Relaxed structures: P63/mmc VP(10-10) on Fm-3m Au(100)

4 cells of VP(10-10) on 9 of Au(100), with [2-423] along [011]; the film is strained by −0.4% and −1.7% in the plane and +0.9% along its normal. The learned potential PET-MAD placed the film on the substrate, for up to three pairs of terminations. DFT then relaxed up to 6 Å on each side of the interface, with the rest of the substrate held and the rest of the film rigid, and the same atoms of each slab alone.

The interface (54 Au, 40 P and 40 V atoms), relaxed in r2SCAN+rVV10:
134
Lattice="8.722 0 0 0 8.722 0 0 0 38.4" pbc="T T F"
Au 1.456 1.448 6.788
Au 4.364 1.448 6.788
Au 7.271 1.448 6.788
Au 1.456 4.355 6.788
Au 4.364 4.355 6.788
Au 7.271 4.355 6.788
Au 1.456 7.262 6.788
Au 4.364 7.262 6.788
Au 7.271 7.262 6.788
Au 0.001 2.9 8.825
Au 2.908 2.9 8.825
Au 5.816 2.9 8.825
Au 0.001 5.807 8.825
Au 2.908 5.807 8.825
Au 5.816 5.807 8.825
Au 0.001 8.715 8.825
Au 2.908 8.715 8.825
Au 5.816 8.715 8.825
Au 1.46 1.457 10.893
Au 4.368 1.457 10.893
Au 7.275 1.457 10.893
Au 1.46 4.364 10.893
Au 4.368 4.364 10.893
Au 7.275 4.364 10.893
Au 1.46 7.271 10.893
Au 4.368 7.271 10.893
Au 7.275 7.271 10.893
Au 0.04 0.039 12.928
Au 5.824 0.017 12.916
Au 2.894 2.893 12.909
Au 5.838 2.906 12.944
Au 0.017 5.824 12.917
Au 2.907 5.837 12.943
Au 5.812 5.812 12.919
Au 8.71 2.92 12.972
Au 2.92 8.71 12.973
Au 4.34 4.342 14.901
Au 7.298 7.302 14.859
Au 1.471 1.474 14.999
Au 4.375 1.452 14.985
Au 1.451 4.376 14.983
Au 7.276 1.464 15.068
Au 7.262 4.428 15.051
Au 1.461 7.277 15.067
Au 4.424 7.263 15.051
Au 5.614 3.009 16.937
Au 3.002 5.617 16.936
Au 2.914 0.13 16.957
Au 0.128 2.921 16.958
Au 6.189 8.443 17.048
Au 8.436 6.197 17.05
Au 5.707 5.713 17.474
Au 0.205 0.212 17.633
Au 2.868 2.872 17.737
P 7.113 2.787 18.814
P 0.563 4.952 18.85
P 2.78 7.118 18.813
P 4.945 0.569 18.85
V 2.792 0.552 19.741
V 7.112 0.609 19.749
V 4.953 2.731 19.741
V 0.546 2.799 19.742
V 2.725 4.959 19.741
V 0.603 7.119 19.748
V 7.124 4.96 19.77
V 4.953 7.13 19.77
P 0.586 0.593 20.613
P 2.752 2.759 20.621
P 4.924 4.931 20.595
P 7.137 7.144 20.6
P 6.026 1.679 21.523
P 8.209 3.855 21.528
P 1.672 6.033 21.523
P 3.848 8.216 21.528
V 3.843 1.675 22.442
V 8.217 1.675 22.437
V 1.669 3.85 22.442
V 6.018 3.859 22.437
V 3.852 6.025 22.437
V 8.205 6.046 22.436
V 1.668 8.224 22.437
V 6.039 8.212 22.436
P 1.666 1.673 23.368
P 3.849 3.855 23.369
P 6.031 6.037 23.371
P 8.211 8.218 23.372
P 4.939 0.585 24.258
P 7.119 2.765 24.258
P 0.578 4.946 24.258
P 2.758 7.126 24.258
V 2.758 0.585 25.186
V 7.12 0.585 25.184
V 0.578 2.766 25.184
V 4.938 2.765 25.186
V 2.759 4.946 25.184
V 7.119 4.946 25.186
V 0.577 7.127 25.186
V 4.939 7.127 25.184
P 0.577 0.585 26.112
P 2.758 2.765 26.112
P 4.938 4.946 26.112
P 7.119 7.127 26.112
P 6.03 1.675 26.986
P 8.211 3.855 26.986
P 1.669 6.036 26.986
P 3.85 8.216 26.986
V 3.864 1.659 27.909
V 8.195 1.69 27.907
V 6.044 3.84 27.909
V 1.653 3.87 27.907
V 8.225 6.02 27.909
V 3.834 6.051 27.907
V 1.683 8.201 27.909
V 6.014 8.231 27.907
P 1.67 1.674 28.765
P 3.851 3.854 28.765
P 6.031 6.035 28.765
P 8.212 8.216 28.765
P 4.941 0.584 29.818
P 7.121 2.764 29.818
P 0.58 4.945 29.818
P 2.76 7.126 29.818
V 7.192 0.512 30.529
V 2.689 0.654 30.531
V 0.651 2.693 30.529
V 4.87 2.835 30.531
V 2.831 4.873 30.529
V 7.05 5.015 30.531
V 5.012 7.054 30.529
V 0.508 7.196 30.531
P 0.581 0.585 31.624
P 2.761 2.766 31.624
P 4.941 4.946 31.624
P 7.122 7.127 31.624

The strained slab of P63/mmc VP(10-10) alone (40 P and 40 V atoms), relaxed in r2SCAN+rVV10:
80
Lattice="8.722 0 0 0 8.722 0 0 0 25.92" pbc="T T F"
P 4.941 0.592 6.522
P 7.122 2.772 6.522
P 0.58 4.952 6.522
P 2.761 7.133 6.522
V 2.811 0.541 7.568
V 7.071 0.642 7.568
V 4.991 2.722 7.568
V 0.53 2.822 7.568
V 7.172 4.903 7.568
V 2.711 5.003 7.568
V 0.63 7.083 7.568
V 4.891 7.184 7.568
P 0.58 0.592 8.319
P 2.761 2.772 8.319
P 4.941 4.953 8.319
P 7.122 7.133 8.319
P 6.031 1.682 9.318
P 8.212 3.862 9.318
P 1.671 6.043 9.319
P 3.851 8.223 9.318
V 3.841 1.692 10.217
V 8.222 1.672 10.217
V 1.681 3.852 10.217
V 6.021 3.873 10.217
V 3.861 6.033 10.217
V 8.202 6.053 10.217
V 1.66 8.234 10.217
V 6.042 8.213 10.217
P 1.671 1.682 11.138
P 3.851 3.862 11.138
P 6.032 6.043 11.138
P 8.212 8.223 11.138
P 4.941 0.592 12.034
P 7.122 2.772 12.034
P 0.58 4.953 12.034
P 2.761 7.133 12.034
V 2.76 0.592 12.961
V 7.122 0.592 12.959
V 0.58 2.773 12.959
V 4.94 2.772 12.961
V 2.761 4.953 12.959
V 7.121 4.953 12.961
V 0.579 7.133 12.961
V 4.941 7.134 12.959
P 0.58 0.592 13.887
P 2.76 2.772 13.887
P 4.941 4.953 13.887
P 7.121 7.133 13.887
P 6.032 1.682 14.761
P 8.213 3.862 14.761
P 1.671 6.043 14.761
P 3.852 8.223 14.761
V 3.866 1.666 15.684
V 8.197 1.696 15.682
V 6.046 3.846 15.684
V 1.656 3.877 15.682
V 8.227 6.027 15.684
V 3.836 6.058 15.682
V 1.685 8.207 15.684
V 6.017 8.238 15.682
P 1.672 1.681 16.54
P 3.853 3.861 16.54
P 6.033 6.042 16.54
P 8.214 8.222 16.54
P 4.943 0.591 17.593
P 7.123 2.771 17.593
P 0.582 4.952 17.593
P 2.762 7.132 17.593
V 7.195 0.519 18.304
V 2.691 0.661 18.306
V 0.653 2.7 18.304
V 4.872 2.841 18.306
V 2.834 4.88 18.304
V 7.052 5.022 18.306
V 5.014 7.061 18.304
V 0.511 7.202 18.306
P 0.583 0.592 19.399
P 2.763 2.772 19.399
P 4.944 4.953 19.399
P 7.124 7.133 19.399
